Relaxed surfaces of IrIn7Ga24O48 (P1)

Miller indices refer to the conventional cell with roughly a = 10.1 Å, b = 9.7 Å, c = 10.9 Å, alpha = 99.4°, beta = 74.1°, gamma = 68.4°. A slab's termination, or an adsorbate's site, needn't be the most stable one. Unless it was free, the lattice is the bulk crystal's, which may come from another functional.

A (11-1) slab (48 Ga, 14 In, 2 Ir and 96 O atoms), relaxed in r2SCAN with the first 64 atoms held:
160
Lattice="11.1071 0 0 -0.9106 13.2978 0 0 0 24.7858" pbc="T T F"
Ga 6.134 2.045 10.414
Ga 0.354 5.423 10.393
Ga 5.692 8.765 10.386
Ga -0.089 12.087 10.399
Ga 3.462 0.392 10.498
Ga 8.731 3.728 10.483
Ga 2.96 7.052 10.486
Ga 8.273 10.385 10.48
Ga 8.952 0.445 11.243
Ga 3.183 3.771 11.245
In 5.839 5.508 11.239
Ga 8.512 7.107 11.23
In 0.052 8.848 11.227
Ga 2.736 10.429 11.243
O 7.035 0.708 11.304
In 0.498 2.192 11.254
O 9.496 2.29 11.317
O 1.283 4.143 11.313
O 3.739 5.614 11.302
O 6.612 7.473 11.304
O 9.057 8.954 11.311
O 0.843 10.806 11.322
Ir 5.438 12.065 11.28
O 3.39 12.249 11.27
O 10.997 0.069 11.381
O 5.227 3.375 11.381
O 10.544 6.721 11.369
O 4.779 10.082 11.366
O 2.671 1.778 11.49
O 8 5.116 11.486
O 2.215 8.432 11.491
O 7.496 11.771 11.482
O 9.043 0.256 13.3
O 3.241 3.596 13.314
O 8.582 6.909 13.294
O 2.806 10.23 13.301
O 5.577 11.957 13.338
O 0.708 1.997 13.433
O 6.042 5.309 13.416
O 0.257 8.632 13.402
O 4.636 1.245 13.453
Ga 2.741 1.604 13.536
O 7.516 3.077 13.473
O 9.98 4.543 13.48
O 1.737 6.384 13.491
In -0.362 6.506 13.538
O 4.185 7.872 13.463
O 7.064 9.723 13.48
In 4.964 9.827 13.545
O 9.519 11.2 13.459
Ga 7.624 11.565 13.548
O 1.288 13.048 13.459
In 5.412 3.196 13.555
Ga 8.081 4.92 13.553
Ga 2.282 8.234 13.553
In -0.814 13.162 13.552
Ga 8.29 1.638 14.296
Ga 7.838 8.284 14.309
Ga 2.06 11.617 14.298
Ga 4.657 13.249 14.337
Ga -0.211 3.279 14.449
Ga 2.493 4.958 14.359
Ga 5.113 6.595 14.395
Ga -0.664 9.916 14.392
O 2.657 1.481 7.21
O 5.489 3.246 7.246
O 7.986 4.802 7.229
O -0.296 6.568 7.249
O 2.206 8.132 7.209
O 6.902 1.038 7.305
O 9.337 2.559 7.274
O 1.124 4.374 7.273
O 3.565 5.89 7.27
O 6.448 7.708 7.261
O 8.888 9.221 7.25
O 5.029 9.911 7.294
O 0.67 11.033 7.275
O 7.519 11.469 7.256
O 3.12 12.531 7.293
O -0.746 13.219 7.274
In 4.775 1.233 7.42
In 10.102 4.553 7.428
In 4.32 7.889 7.434
In 9.643 11.213 7.44
Ga 1.646 6.262 7.535
Ga 6.967 9.598 7.532
Ga 7.419 2.931 7.555
Ga 1.198 12.914 7.552
Ga 1.903 2.914 8.136
Ga 7.226 6.248 8.125
Ga 9.845 7.89 8.143
Ga 1.447 9.568 8.122
Ga 10.301 1.237 8.166
Ga 4.523 4.558 8.158
Ga 4.068 11.22 8.225
Ga 6.756 12.888 8.203
O 0.523 2.136 9.101
O 5.851 5.463 9.089
O 0.062 8.792 9.081
O 9.038 0.341 9.229
O 3.24 3.674 9.211
O 8.574 6.995 9.201
O 2.778 10.298 9.222
O 5.381 12.117 9.195
O 1.612 6.355 9.437
O 6.958 9.663 9.426
O 4.754 1.251 9.524
O 7.386 2.998 9.459
O 10.099 4.533 9.545
O 1.187 12.999 9.457
O 4.323 7.873 9.553
O 9.65 11.193 9.559
O 6.924 0.818 15.224
O 0.695 10.81 15.24
O 9.626 2.328 15.347
O 3.866 5.664 15.35
O 6.472 7.482 15.252
O 3.421 12.318 15.328
O 1.144 4.152 15.381
O 9.177 9.003 15.352
O 2.689 1.693 15.546
O 8.01 5.03 15.577
O 2.225 8.348 15.576
O 7.544 11.677 15.575
O 5.405 3.232 15.703
O -0.396 6.587 15.664
O 4.951 9.884 15.696
O -0.833 13.205 15.7
Ga 1.41 0.83 16.611
Ga 4.001 2.457 16.64
Ga 6.732 4.138 16.63
Ga 9.376 5.768 16.642
Ga 0.946 7.432 16.617
Ga 6.275 10.78 16.639
Ga 3.566 9.104 16.653
Ga 8.893 12.419 16.656
Ga 9.607 2.424 17.243
Ga 3.824 5.756 17.246
Ga 3.373 12.415 17.232
In 6.922 0.821 17.341
Ga 9.162 9.065 17.252
Ir 1.157 4.121 17.363
O 10.194 4.292 17.429
O 1.896 6.061 17.449
In 6.476 7.458 17.366
In 0.694 10.79 17.353
O 4.792 1.005 17.507
O 0.45 2.181 17.472
O 7.694 2.814 17.523
O 3.205 3.902 17.513
O 5.761 5.446 17.54
O 4.336 7.643 17.519
O -0.004 8.764 17.525
O 7.238 9.45 17.528
O 9.673 10.959 17.516
O 5.309 12.105 17.531
O 1.452 12.793 17.503
O 9.044 0.559 17.568
O 8.599 7.195 17.567
O 2.808 10.546 17.56
